Relaxed structures from a DFT study of an adlayer of N(CH3)2 on Si-terminated Mo3Si(110)

They can include metastable forms and reference structures, such as a clean host or a free molecule. Learned potentials proposed many of the starting structures, and made any amorphous part.

A slab (C2H6Mo48NSi24), relaxed in rev-vdW-DF2 with the first 32 atoms held:
81
Lattice="11.9807 0 0 -3.9936 11.2955 0 0 0 25" pbc="T T F"
Si 5.99 0 6
Si 9.984 1.412 6
Si 1.997 2.824 6
Si 5.99 4.236 6
Si -1.997 5.648 6
Si 1.997 7.06 6
Si 5.99 8.472 6
Si -1.997 9.884 6
Mo 0.499 0.706 6.865
Mo 3.494 0.706 6.865
Mo -0.499 3.53 6.865
Mo 8.486 3.53 6.865
Mo 4.493 6.354 6.865
Mo 7.488 6.354 6.865
Mo 0.499 9.178 6.865
Mo 3.494 9.178 6.865
Mo 7.987 0.706 7.729
Mo 5.99 2.118 7.729
Mo 3.994 3.53 7.729
Mo 1.997 4.942 7.729
Mo 0 6.354 7.729
Mo -1.997 7.766 7.729
Mo 7.987 9.178 7.729
Mo 5.99 10.589 7.729
Mo 1.498 2.118 8.594
Mo 10.483 2.118 8.594
Mo 6.489 4.942 8.594
Mo 9.485 4.942 8.594
Mo 2.496 7.766 8.594
Mo 5.491 7.766 8.594
Mo -1.498 10.589 8.594
Mo 1.498 10.589 8.594
Si 0.01 0.007 9.435
Si 3.985 1.397 9.436
Si 7.997 2.838 9.428
Si -0.003 4.23 9.433
Si 4.002 5.667 9.446
Si 7.977 7.049 9.441
Si 0.002 8.477 9.449
Si 3.992 9.87 9.435
Mo 9.426 0.618 10.319
Mo 6.553 0.797 10.307
Mo 5.432 3.447 10.314
Mo 2.563 3.61 10.309
Mo 1.439 6.291 10.345
Mo -1.448 6.444 10.315
Mo -2.537 9.085 10.329
Mo 6.551 9.259 10.323
Mo 9.972 3.518 11.149
Mo 2.009 9.19 11.132
Mo 1.997 0.697 11.162
Mo -0.004 2.101 11.151
Mo 7.982 4.936 11.155
Mo 5.987 6.353 11.167
Mo 3.996 7.776 11.183
Mo 0.008 10.588 11.159
Mo 0.415 4.813 12.014
Mo 4.447 2.06 12.101
Mo 7.538 2.192 12.099
Mo 3.522 5.002 12.114
Mo 8.444 7.684 12.11
Mo 4.453 10.529 12.111
Mo 7.545 10.655 12.106
Mo -0.401 7.872 12.156
Si 6.047 0.085 12.663
Si 9.939 1.343 12.688
Si 2.04 2.883 12.68
Si 5.936 4.176 12.688
Si -1.95 5.712 12.673
Si 6.052 8.537 12.695
Si -2.03 9.807 12.706
Si 1.998 7.021 12.755
N 0.872 7.518 14.143
H 1.47 9.546 14.271
H 0.382 5.486 14.577
C 1.156 8.732 14.932
C 0.481 6.455 15.09
H -0.491 6.7 15.547
H 0.244 9.043 15.467
H 1.956 8.539 15.669
H 1.244 6.351 15.882

A slab (C2H6Mo48NSi24), relaxed in rev-vdW-DF2 with the first 32 atoms held:
81
Lattice="11.9807 0 0 -3.9936 11.2955 0 0 0 25" pbc="T T F"
Si 5.99 0 6
Si 9.984 1.412 6
Si 1.997 2.824 6
Si 5.99 4.236 6
Si -1.997 5.648 6
Si 1.997 7.06 6
Si 5.99 8.472 6
Si -1.997 9.884 6
Mo 0.499 0.706 6.865
Mo 3.494 0.706 6.865
Mo -0.499 3.53 6.865
Mo 8.486 3.53 6.865
Mo 4.493 6.354 6.865
Mo 7.488 6.354 6.865
Mo 0.499 9.178 6.865
Mo 3.494 9.178 6.865
Mo 7.987 0.706 7.729
Mo 5.99 2.118 7.729
Mo 3.994 3.53 7.729
Mo 1.997 4.942 7.729
Mo 0 6.354 7.729
Mo -1.997 7.766 7.729
Mo 7.987 9.178 7.729
Mo 5.99 10.589 7.729
Mo 1.498 2.118 8.594
Mo 10.483 2.118 8.594
Mo 6.489 4.942 8.594
Mo 9.485 4.942 8.594
Mo 2.496 7.766 8.594
Mo 5.491 7.766 8.594
Mo -1.498 10.589 8.594
Mo 1.498 10.589 8.594
Si 0.007 0.016 9.436
Si 3.984 1.399 9.44
Si 7.996 2.837 9.436
Si -0.007 4.219 9.438
Si 4.003 5.66 9.436
Si 7.984 7.055 9.449
Si 0.012 8.484 9.436
Si 3.98 9.871 9.438
Mo 9.422 0.624 10.319
Mo 6.548 0.791 10.318
Mo 5.431 3.445 10.322
Mo 2.557 3.613 10.318
Mo 1.441 6.267 10.319
Mo -1.433 6.43 10.307
Mo -2.542 9.113 10.335
Mo 6.54 9.264 10.307
Mo 2 0.696 11.159
Mo 0.002 2.114 11.162
Mo 9.985 3.53 11.163
Mo 7.986 4.936 11.161
Mo 5.985 6.35 11.161
Mo 3.994 7.767 11.163
Mo 1.992 9.178 11.162
Mo -0.01 10.589 11.159
Mo 4.449 2.055 12.11
Mo 7.532 2.179 12.107
Mo 0.449 4.873 12.106
Mo 3.538 5.004 12.107
Mo 8.45 7.714 12.057
Mo -0.452 7.834 12.072
Mo 4.444 10.519 12.106
Mo 7.537 10.657 12.073
Si 6.037 0.059 12.684
Si 9.941 1.344 12.686
Si 2.037 2.888 12.684
Si 5.945 4.171 12.692
Si -1.951 5.724 12.685
Si 1.947 6.997 12.686
Si 6.047 8.54 12.685
Si -2.016 9.857 12.83
H 3.315 0.474 14.464
N -1.884 10.051 14.569
H 8.907 8.358 14.967
C -1.129 11.108 15.216
C -2.515 9.137 15.507
H -0.318 10.69 15.842
H 2.21 0.422 15.868
H -1.759 8.641 16.144
H -3.221 9.675 16.167

A slab (C2H6Mo48NSi24), relaxed in rev-vdW-DF2 with the first 32 atoms held:
81
Lattice="11.9807 0 0 -3.9936 11.2955 0 0 0 25" pbc="T T F"
Si 5.99 0 6
Si 9.984 1.412 6
Si 1.997 2.824 6
Si 5.99 4.236 6
Si -1.997 5.648 6
Si 1.997 7.06 6
Si 5.99 8.472 6
Si -1.997 9.884 6
Mo 0.499 0.706 6.865
Mo 3.494 0.706 6.865
Mo -0.499 3.53 6.865
Mo 8.486 3.53 6.865
Mo 4.493 6.354 6.865
Mo 7.488 6.354 6.865
Mo 0.499 9.178 6.865
Mo 3.494 9.178 6.865
Mo 7.987 0.706 7.729
Mo 5.99 2.118 7.729
Mo 3.994 3.53 7.729
Mo 1.997 4.942 7.729
Mo 0 6.354 7.729
Mo -1.997 7.766 7.729
Mo 7.987 9.178 7.729
Mo 5.99 10.589 7.729
Mo 1.498 2.118 8.594
Mo 10.483 2.118 8.594
Mo 6.489 4.942 8.594
Mo 9.485 4.942 8.594
Mo 2.496 7.766 8.594
Mo 5.491 7.766 8.594
Mo -1.498 10.589 8.594
Mo 1.498 10.589 8.594
Si 0.008 0.013 9.438
Si 3.986 1.395 9.437
Si 7.997 2.835 9.438
Si -0.004 4.23 9.449
Si 4.007 5.659 9.434
Si 7.974 7.047 9.437
Si 0.006 8.488 9.434
Si 3.986 9.873 9.434
Mo 9.425 0.622 10.321
Mo 6.551 0.79 10.32
Mo 5.435 3.441 10.315
Mo 2.554 3.608 10.306
Mo 1.452 6.289 10.34
Mo -1.444 6.434 10.306
Mo -2.561 9.095 10.315
Mo 6.548 9.264 10.32
Mo 3.986 7.771 11.147
Mo 2.005 9.172 11.147
Mo 1.997 0.707 11.162
Mo 0 2.115 11.165
Mo 9.982 3.529 11.165
Mo 7.987 4.943 11.163
Mo 5.986 6.355 11.159
Mo 0.003 10.586 11.159
Mo 4.447 2.051 12.102
Mo 7.528 2.179 12.108
Mo 0.468 4.897 12.082
Mo 3.53 5.01 12.068
Mo 8.439 7.7 12.103
Mo -0.446 7.822 12.068
Mo 4.444 10.52 12.105
Mo 7.532 10.648 12.108
Si 6.031 0.054 12.69
Si 9.937 1.346 12.69
Si 2.043 2.898 12.686
Si 5.94 4.175 12.681
Si -1.942 5.716 12.686
Si 6.028 8.529 12.69
Si -2.037 9.816 12.681
Si 1.972 7.022 12.863
N 2.252 7.427 14.549
H 3.965 6.219 14.737
H 0.505 8.587 14.739
H 4.252 7.947 15.076
H 2.013 9.484 15.063
C 3.514 7.12 15.187
C 1.511 8.496 15.184
H 3.366 6.934 16.265
H 1.397 8.298 16.263

A slab (C2H6Mo48NSi24), relaxed in rev-vdW-DF2 with the first 32 atoms held:
81
Lattice="11.9807 0 0 -3.9936 11.2955 0 0 0 25" pbc="T T F"
Si 5.99 0 6
Si 9.984 1.412 6
Si 1.997 2.824 6
Si 5.99 4.236 6
Si -1.997 5.648 6
Si 1.997 7.06 6
Si 5.99 8.472 6
Si -1.997 9.884 6
Mo 0.499 0.706 6.865
Mo 3.494 0.706 6.865
Mo -0.499 3.53 6.865
Mo 8.486 3.53 6.865
Mo 4.493 6.354 6.865
Mo 7.488 6.354 6.865
Mo 0.499 9.178 6.865
Mo 3.494 9.178 6.865
Mo 7.987 0.706 7.729
Mo 5.99 2.118 7.729
Mo 3.994 3.53 7.729
Mo 1.997 4.942 7.729
Mo 0 6.354 7.729
Mo -1.997 7.766 7.729
Mo 7.987 9.178 7.729
Mo 5.99 10.589 7.729
Mo 1.498 2.118 8.594
Mo 10.483 2.118 8.594
Mo 6.489 4.942 8.594
Mo 9.485 4.942 8.594
Mo 2.496 7.766 8.594
Mo 5.491 7.766 8.594
Mo -1.498 10.589 8.594
Mo 1.498 10.589 8.594
Si 0.008 0.02 9.44
Si 3.989 1.403 9.432
Si 8.003 2.838 9.44
Si -0.006 4.227 9.427
Si 3.997 5.668 9.431
Si 7.98 7.053 9.432
Si 0.018 8.482 9.431
Si 3.986 9.873 9.44
Mo 9.429 0.627 10.325
Mo 6.556 0.787 10.318
Mo 5.438 3.444 10.315
Mo 2.543 3.609 10.304
Mo -1.439 6.425 10.304
Mo -2.559 9.099 10.315
Mo 6.543 9.268 10.318
Mo 1.426 6.253 10.364
Mo 2.001 0.714 11.15
Mo 7.993 4.948 11.149
Mo 0.011 2.145 11.176
Mo 10.005 3.55 11.176
Mo 6.006 6.363 11.154
Mo 4.002 7.771 11.173
Mo 1.999 9.187 11.173
Mo 0.004 10.608 11.154
Mo 3.597 4.991 12.032
Mo -0.487 7.879 12.032
Mo 4.45 2.053 12.103
Mo 7.545 2.185 12.103
Mo 8.439 7.704 12.103
Mo 4.451 10.53 12.112
Mo 7.532 10.666 12.103
Mo 0.462 4.891 12.265
Si 6.042 0.08 12.693
Si 9.945 1.358 12.693
Si 2.062 2.877 12.684
Si 5.975 4.168 12.682
Si -1.971 5.727 12.683
Si 1.987 7.043 12.683
Si 6.049 8.548 12.693
Si -2.055 9.847 12.682
N 1.331 6.13 14.162
H -0.307 7.491 14.436
H 3.148 5.025 14.454
C 2.336 5.49 15.041
C 0.393 6.875 15.03
H 1.869 4.688 15.636
H -0.219 6.177 15.623
H 2.786 6.236 15.719
H 0.947 7.548 15.708

A slab (C4H12Mo48N2Si24), relaxed in rev-vdW-DF2 with the first 32 atoms held:
90
Lattice="11.9807 0 0 -3.9936 11.2955 0 0 0 25" pbc="T T F"
Si 5.99 0 6
Si 9.984 1.412 6
Si 1.997 2.824 6
Si 5.99 4.236 6
Si -1.997 5.648 6
Si 1.997 7.06 6
Si 5.99 8.472 6
Si -1.997 9.884 6
Mo 0.499 0.706 6.865
Mo 3.494 0.706 6.865
Mo -0.499 3.53 6.865
Mo 8.486 3.53 6.865
Mo 4.493 6.354 6.865
Mo 7.488 6.354 6.865
Mo 0.499 9.178 6.865
Mo 3.494 9.178 6.865
Mo 7.987 0.706 7.729
Mo 5.99 2.118 7.729
Mo 3.994 3.53 7.729
Mo 1.997 4.942 7.729
Mo 0 6.354 7.729
Mo -1.997 7.766 7.729
Mo 7.987 9.178 7.729
Mo 5.99 10.589 7.729
Mo 1.498 2.118 8.594
Mo 10.483 2.118 8.594
Mo 6.489 4.942 8.594
Mo 9.485 4.942 8.594
Mo 2.496 7.766 8.594
Mo 5.491 7.766 8.594
Mo -1.498 10.589 8.594
Mo 1.498 10.589 8.594
Si 3.993 1.397 9.433
Si 7.997 2.831 9.425
Si -0.002 4.227 9.431
Si 4.003 5.667 9.438
Si 7.983 7.056 9.435
Si 3.991 9.872 9.439
Si -3.992 11.294 9.447
Si -0.001 8.482 9.457
Mo 9.445 0.609 10.331
Mo 6.555 0.794 10.312
Mo 5.432 3.443 10.315
Mo 2.567 3.618 10.299
Mo 1.438 6.294 10.337
Mo -1.442 6.438 10.307
Mo 6.542 9.261 10.323
Mo -2.538 9.11 10.356
Mo 2.011 0.71 11.132
Mo 0.004 2.099 11.15
Mo 9.972 3.508 11.147
Mo 7.978 4.919 11.144
Mo 2.005 9.187 11.136
Mo 5.975 6.341 11.153
Mo 3.99 7.769 11.177
Mo 0.01 10.597 11.178
Mo 0.418 4.823 12.008
Mo 8.409 7.62 12.021
Mo 4.454 2.063 12.108
Mo 7.55 2.193 12.102
Mo 3.524 5.012 12.111
Mo 4.456 10.513 12.117
Mo -0.424 7.87 12.163
Mo 7.597 10.698 12.157
Si 6.064 0.085 12.67
Si 9.949 1.332 12.707
Si 2.051 2.905 12.655
Si 5.935 4.171 12.688
Si -1.951 5.705 12.666
Si 6.055 8.538 12.682
Si 1.977 7.025 12.754
Si -1.986 9.83 12.775
N 0.859 7.517 14.154
N -3.125 10.35 14.152
H 1.482 1.078 14.267
H 1.432 9.552 14.278
H 0.374 5.484 14.581
H 8.364 8.323 14.597
C 1.156 0.272 14.932
C 1.14 8.73 14.941
C 0.478 6.451 15.099
C 8.463 9.295 15.104
H 0.244 0.595 15.46
H 0.232 9.028 15.493
H -0.492 6.691 15.565
H 7.489 9.542 15.558
H 1.952 0.081 15.675
H 1.954 8.548 15.666
H 1.247 6.343 15.885
H -2.758 9.198 15.901

A slab (C4H12Mo48N2Si24), relaxed in rev-vdW-DF2 with the first 32 atoms held:
90
Lattice="11.9807 0 0 -3.9936 11.2955 0 0 0 25" pbc="T T F"
Si 5.99 0 6
Si 9.984 1.412 6
Si 1.997 2.824 6
Si 5.99 4.236 6
Si -1.997 5.648 6
Si 1.997 7.06 6
Si 5.99 8.472 6
Si -1.997 9.884 6
Mo 0.499 0.706 6.865
Mo 3.494 0.706 6.865
Mo -0.499 3.53 6.865
Mo 8.486 3.53 6.865
Mo 4.493 6.354 6.865
Mo 7.488 6.354 6.865
Mo 0.499 9.178 6.865
Mo 3.494 9.178 6.865
Mo 7.987 0.706 7.729
Mo 5.99 2.118 7.729
Mo 3.994 3.53 7.729
Mo 1.997 4.942 7.729
Mo 0 6.354 7.729
Mo -1.997 7.766 7.729
Mo 7.987 9.178 7.729
Mo 5.99 10.589 7.729
Mo 1.498 2.118 8.594
Mo 10.483 2.118 8.594
Mo 6.489 4.942 8.594
Mo 9.485 4.942 8.594
Mo 2.496 7.766 8.594
Mo 5.491 7.766 8.594
Mo -1.498 10.589 8.594
Mo 1.498 10.589 8.594
Si 0.003 0.012 9.44
Si 3.982 1.4 9.432
Si 7.987 2.832 9.447
Si -0.001 4.228 9.432
Si 3.994 5.655 9.432
Si 7.987 7.051 9.447
Si 0.011 8.483 9.432
Si 3.99 9.872 9.44
Mo 9.419 0.648 10.335
Mo 6.538 0.794 10.312
Mo 5.445 3.429 10.318
Mo 2.557 3.614 10.323
Mo 1.436 6.269 10.324
Mo -1.452 6.455 10.319
Mo -2.545 9.09 10.312
Mo 6.555 9.236 10.335
Mo 9.996 3.553 11.132
Mo 5.978 6.33 11.132
Mo 0 10.589 11.149
Mo 2.004 0.718 11.153
Mo 0.005 2.146 11.17
Mo 7.987 4.942 11.158
Mo 3.989 7.738 11.171
Mo 1.989 9.165 11.153
Mo 4.433 10.462 12.015
Mo 7.548 10.716 12.016
Mo 4.446 2.026 12.105
Mo 0.449 4.881 12.115
Mo 3.545 5.002 12.114
Mo -0.452 7.857 12.105
Mo 7.583 2.218 12.15
Mo 8.39 7.665 12.15
Si 6.049 0.059 12.673
Si 9.977 1.382 12.744
Si 2.057 2.893 12.694
Si 5.942 4.136 12.682
Si -1.949 5.747 12.682
Si 1.937 6.99 12.695
Si 5.998 8.503 12.745
Si -2.055 9.824 12.673
N 8.867 1.875 14.149
N 7.108 8.007 14.15
H 9.438 3.91 14.265
H 6.513 5.978 14.265
H 7.593 10.035 14.589
H 4.388 11.14 14.579
C 9.144 3.091 14.932
C 6.831 6.788 14.931
C 8.48 0.813 15.095
C 7.495 9.065 15.1
H 8.235 3.392 15.479
H 7.747 6.474 15.459
H 7.507 1.053 15.553
H 8.469 8.823 15.556
H 9.957 2.912 15.659
H 6.034 6.971 15.674
H 9.243 0.714 15.889
H 6.733 9.162 15.895

A slab (C4H12Mo48N2Si24), relaxed in rev-vdW-DF2 with the first 32 atoms held:
90
Lattice="11.9807 0 0 -3.9936 11.2955 0 0 0 25" pbc="T T F"
Si 5.99 0 6
Si 9.984 1.412 6
Si 1.997 2.824 6
Si 5.99 4.236 6
Si -1.997 5.648 6
Si 1.997 7.06 6
Si 5.99 8.472 6
Si -1.997 9.884 6
Mo 0.499 0.706 6.865
Mo 3.494 0.706 6.865
Mo -0.499 3.53 6.865
Mo 8.486 3.53 6.865
Mo 4.493 6.354 6.865
Mo 7.488 6.354 6.865
Mo 0.499 9.178 6.865
Mo 3.494 9.178 6.865
Mo 7.987 0.706 7.729
Mo 5.99 2.118 7.729
Mo 3.994 3.53 7.729
Mo 1.997 4.942 7.729
Mo 0 6.354 7.729
Mo -1.997 7.766 7.729
Mo 7.987 9.178 7.729
Mo 5.99 10.589 7.729
Mo 1.498 2.118 8.594
Mo 10.483 2.118 8.594
Mo 6.489 4.942 8.594
Mo 9.485 4.942 8.594
Mo 2.496 7.766 8.594
Mo 5.491 7.766 8.594
Mo -1.498 10.589 8.594
Mo 1.498 10.589 8.594
Si 3.993 1.392 9.444
Si 7.99 2.823 9.431
Si -0.008 4.219 9.427
Si 4.002 5.665 9.427
Si 7.984 7.061 9.431
Si 0.001 8.492 9.444
Si 0.004 0.004 9.451
Si 3.99 9.879 9.451
Mo 9.453 0.605 10.326
Mo 6.55 0.766 10.349
Mo 5.424 3.448 10.31
Mo 2.559 3.619 10.305
Mo 1.435 6.265 10.305
Mo -1.43 6.436 10.31
Mo -2.556 9.117 10.349
Mo 6.522 9.279 10.326
Mo 2.013 0.719 11.138
Mo 9.996 3.534 11.147
Mo 7.987 4.942 11.139
Mo 5.979 6.35 11.147
Mo 1.98 9.164 11.138
Mo 0.012 2.119 11.154
Mo 3.981 7.764 11.154
Mo 0 10.589 11.211
Mo 7.578 2.243 12.018
Mo 8.396 7.641 12.018
Mo 4.471 2.063 12.122
Mo 0.448 4.873 12.096
Mo 3.545 5.01 12.096
Mo -0.477 7.82 12.121
Mo 4.396 10.468 12.161
Mo 7.584 10.711 12.161
Si 9.945 1.339 12.688
Si 2.063 2.906 12.664
Si 5.947 4.174 12.68
Si -1.953 5.71 12.68
Si 1.931 6.977 12.664
Si 6.029 8.545 12.688
Si 6.009 0.046 12.764
Si -2.015 9.838 12.763
N -3.13 10.352 14.156
N 3.131 10.827 14.156
H 1.503 1.072 14.273
H 2.49 8.811 14.273
H 7.655 1.55 14.594
H 8.319 8.333 14.593
C 1.162 0.27 14.937
C 2.832 9.613 14.937
C 7.529 0.583 15.106
C 8.447 9.299 15.106
H 0.252 0.607 15.459
H 3.742 9.275 15.458
H 8.493 0.317 15.57
H 7.483 9.565 15.572
H 1.951 0.068 15.685
H 2.044 9.815 15.685
H 6.763 0.703 15.894
H -2.767 9.178 15.893

A slab (C4H12Mo48N2Si24), relaxed in rev-vdW-DF2 with the first 32 atoms held:
90
Lattice="11.9807 0 0 -3.9936 11.2955 0 0 0 25" pbc="T T F"
Si 5.99 0 6
Si 9.984 1.412 6
Si 1.997 2.824 6
Si 5.99 4.236 6
Si -1.997 5.648 6
Si 1.997 7.06 6
Si 5.99 8.472 6
Si -1.997 9.884 6
Mo 0.499 0.706 6.865
Mo 3.494 0.706 6.865
Mo -0.499 3.53 6.865
Mo 8.486 3.53 6.865
Mo 4.493 6.354 6.865
Mo 7.488 6.354 6.865
Mo 0.499 9.178 6.865
Mo 3.494 9.178 6.865
Mo 7.987 0.706 7.729
Mo 5.99 2.118 7.729
Mo 3.994 3.53 7.729
Mo 1.997 4.942 7.729
Mo 0 6.354 7.729
Mo -1.997 7.766 7.729
Mo 7.987 9.178 7.729
Mo 5.99 10.589 7.729
Mo 1.498 2.118 8.594
Mo 10.483 2.118 8.594
Mo 6.489 4.942 8.594
Mo 9.485 4.942 8.594
Mo 2.496 7.766 8.594
Mo 5.491 7.766 8.594
Mo -1.498 10.589 8.594
Mo 1.498 10.589 8.594
Si 0.008 0.011 9.445
Si 3.985 1.4 9.44
Si 7.99 2.83 9.441
Si 0.005 4.229 9.432
Si 4.002 5.659 9.445
Si 7.978 7.048 9.44
Si 0.003 8.477 9.441
Si 3.998 9.877 9.432
Mo 9.427 0.639 10.342
Mo 6.543 0.804 10.303
Mo 5.451 3.44 10.326
Mo 2.565 3.605 10.315
Mo 1.439 6.287 10.342
Mo -1.444 6.452 10.303
Mo -2.537 9.087 10.326
Mo 6.558 9.252 10.315
Mo 9.986 3.529 11.121
Mo 1.998 9.177 11.121
Mo 1.993 0.696 11.166
Mo -0.001 2.109 11.173
Mo 7.992 4.936 11.151
Mo 5.987 6.343 11.166
Mo 3.993 7.757 11.173
Mo 0.004 10.584 11.151
Mo 0.422 4.818 12.019
Mo 4.416 10.466 12.019
Mo 4.45 2.043 12.106
Mo 3.533 5.002 12.119
Mo 8.444 7.691 12.106
Mo 7.526 10.649 12.119
Mo 7.59 2.236 12.15
Mo -0.397 7.883 12.15
Si 6.052 0.09 12.649
Si -1.935 5.737 12.649
Si 2.056 2.883 12.689
Si 5.948 4.165 12.706
Si 6.05 8.531 12.689
Si -2.039 9.812 12.706
Si 9.98 1.365 12.753
Si 1.993 7.013 12.753
N 8.858 1.873 14.144
N 0.871 7.521 14.145
H 9.479 3.894 14.26
H 1.492 9.542 14.26
H 0.363 5.496 14.581
H 4.356 11.145 14.582
C 9.149 3.089 14.925
C 1.161 8.737 14.926
C 8.46 0.818 15.094
C 0.473 6.465 15.093
H 8.236 3.418 15.45
H 0.248 9.066 15.45
H 7.491 1.073 15.553
H -0.497 6.72 15.552
H 9.941 2.893 15.672
H 1.952 8.541 15.672
H 9.224 0.707 15.885
H 1.237 6.355 15.885

A slab (C6H18Mo48N3Si24), relaxed in rev-vdW-DF2 with the first 32 atoms held:
99
Lattice="11.9807 0 0 -3.9936 11.2955 0 0 0 25" pbc="T T F"
Si 5.99 0 6
Si 9.984 1.412 6
Si 1.997 2.824 6
Si 5.99 4.236 6
Si -1.997 5.648 6
Si 1.997 7.06 6
Si 5.99 8.472 6
Si -1.997 9.884 6
Mo 0.499 0.706 6.865
Mo 3.494 0.706 6.865
Mo -0.499 3.53 6.865
Mo 8.486 3.53 6.865
Mo 4.493 6.354 6.865
Mo 7.488 6.354 6.865
Mo 0.499 9.178 6.865
Mo 3.494 9.178 6.865
Mo 7.987 0.706 7.729
Mo 5.99 2.118 7.729
Mo 3.994 3.53 7.729
Mo 1.997 4.942 7.729
Mo 0 6.354 7.729
Mo -1.997 7.766 7.729
Mo 7.987 9.178 7.729
Mo 5.99 10.589 7.729
Mo 1.498 2.118 8.594
Mo 10.483 2.118 8.594
Mo 6.489 4.942 8.594
Mo 9.485 4.942 8.594
Mo 2.496 7.766 8.594
Mo 5.491 7.766 8.594
Mo -1.498 10.589 8.594
Mo 1.498 10.589 8.594
Si 0.002 -0.001 9.438
Si 3.999 1.403 9.43
Si 7.995 2.836 9.435
Si -0.003 4.23 9.433
Si 3.994 5.659 9.45
Si 7.991 7.054 9.435
Si 3.993 9.871 9.437
Si -0.001 8.474 9.457
Mo 9.445 0.611 10.328
Mo 6.563 0.789 10.305
Mo 5.431 3.465 10.334
Mo 2.555 3.623 10.295
Mo 1.455 6.289 10.35
Mo -1.439 6.43 10.316
Mo 6.547 9.269 10.311
Mo -2.537 9.104 10.354
Mo 2 0.696 11.12
Mo 0 2.095 11.142
Mo 5.989 6.351 11.125
Mo 2.008 9.179 11.137
Mo 9.969 3.506 11.152
Mo 7.979 4.925 11.168
Mo 4 7.769 11.172
Mo 0.006 10.579 11.17
Mo 4.42 2.002 12.014
Mo 0.425 4.806 12.018
Mo 8.417 7.624 12.027
Mo 7.53 2.187 12.116
Mo 4.457 10.518 12.114
Mo 3.574 5.06 12.161
Mo -0.412 7.87 12.168
Mo 7.602 10.71 12.152
Si 2.059 2.908 12.643
Si 6.061 0.08 12.664
Si 9.942 1.337 12.707
Si -1.932 5.705 12.678
Si 6.071 8.562 12.659
Si 5.967 4.192 12.751
Si 1.993 7.013 12.774
Si -1.989 9.821 12.773
N 4.856 4.697 14.157
N 0.863 7.521 14.165
N -3.123 10.352 14.154
H 1.501 1.075 14.261
H 5.465 6.722 14.269
H 1.439 9.555 14.279
H 4.343 2.675 14.591
H 0.386 5.49 14.603
H 8.342 8.333 14.602
C 1.169 0.273 14.929
C 5.155 5.91 14.936
C 1.145 8.736 14.946
C 4.468 3.64 15.106
C 0.483 6.46 15.114
C 8.458 9.304 15.109
H 0.261 0.607 15.459
H 4.252 6.23 15.484
H 0.239 9.04 15.499
H 3.505 3.897 15.58
H -0.489 6.697 15.577
H 7.49 9.563 15.57
H 1.964 0.076 15.673
H 5.964 5.718 15.666
H 1.961 8.558 15.671
H 5.241 3.523 15.887
H 1.25 6.363 15.906
H -2.759 9.196 15.902

A slab (C6H18Mo48N3Si24), relaxed in rev-vdW-DF2 with the first 32 atoms held:
99
Lattice="11.9807 0 0 -3.9936 11.2955 0 0 0 25" pbc="T T F"
Si 5.99 0 6
Si 9.984 1.412 6
Si 1.997 2.824 6
Si 5.99 4.236 6
Si -1.997 5.648 6
Si 1.997 7.06 6
Si 5.99 8.472 6
Si -1.997 9.884 6
Mo 0.499 0.706 6.865
Mo 3.494 0.706 6.865
Mo -0.499 3.53 6.865
Mo 8.486 3.53 6.865
Mo 4.493 6.354 6.865
Mo 7.488 6.354 6.865
Mo 0.499 9.178 6.865
Mo 3.494 9.178 6.865
Mo 7.987 0.706 7.729
Mo 5.99 2.118 7.729
Mo 3.994 3.53 7.729
Mo 1.997 4.942 7.729
Mo 0 6.354 7.729
Mo -1.997 7.766 7.729
Mo 7.987 9.178 7.729
Mo 5.99 10.589 7.729
Mo 1.498 2.118 8.594
Mo 10.483 2.118 8.594
Mo 6.489 4.942 8.594
Mo 9.485 4.942 8.594
Mo 2.496 7.766 8.594
Mo 5.491 7.766 8.594
Mo -1.498 10.589 8.594
Mo 1.498 10.589 8.594
Si 0 0.011 9.45
Si 3.994 1.4 9.445
Si 7.981 2.82 9.449
Si 0.003 4.229 9.431
Si 3.999 5.644 9.441
Si 7.983 7.053 9.43
Si 0.014 8.492 9.448
Si 3.986 9.885 9.437
Mo 6.537 0.788 10.327
Mo 5.439 3.447 10.341
Mo 2.57 3.609 10.307
Mo 1.46 6.275 10.336
Mo -1.433 6.449 10.29
Mo -2.554 9.12 10.334
Mo 6.552 9.268 10.295
Mo 9.437 0.636 10.351
Mo 2.002 0.708 11.13
Mo 9.983 3.523 11.124
Mo 7.984 4.922 11.15
Mo 5.976 6.342 11.146
Mo 3.991 7.758 11.117
Mo 0.003 2.11 11.167
Mo 1.987 9.166 11.179
Mo -0.006 10.585 11.185
Mo 0.416 4.835 12.017
Mo 8.413 7.649 12.006
Mo 4.422 10.457 12.03
Mo 4.442 2.042 12.124
Mo -0.469 7.816 12.125
Mo 7.591 2.236 12.159
Mo 3.58 5.079 12.154
Mo 7.573 10.703 12.164
Si -1.946 5.724 12.646
Si 6.058 8.552 12.641
Si 6.052 0.081 12.69
Si 2.073 2.916 12.656
Si 5.942 4.162 12.727
Si 9.986 1.353 12.774
Si 1.944 7.033 12.756
Si -2.015 9.836 12.758
N 8.865 1.891 14.161
N 2.817 6.165 14.151
N -3.131 10.346 14.158
H 1.483 1.072 14.269
H 9.505 3.905 14.269
H 4.491 7.456 14.256
H 1.101 4.981 14.597
H 8.338 8.324 14.597
H 4.36 11.166 14.607
C 1.161 0.264 14.935
C 9.171 3.104 14.937
C 3.854 6.868 14.925
C 8.467 0.841 15.115
C 1.968 5.431 15.107
C 8.454 9.292 15.108
H 0.254 0.591 15.473
H 8.265 3.443 15.467
H 4.482 6.133 15.455
H 7.499 1.098 15.577
H 2.547 4.617 15.574
H 7.485 9.549 15.571
H 1.962 0.07 15.673
H 9.967 2.904 15.679
H 3.393 7.547 15.667
H 9.233 0.733 15.907
H 1.596 6.115 15.892
H -2.762 9.181 15.899
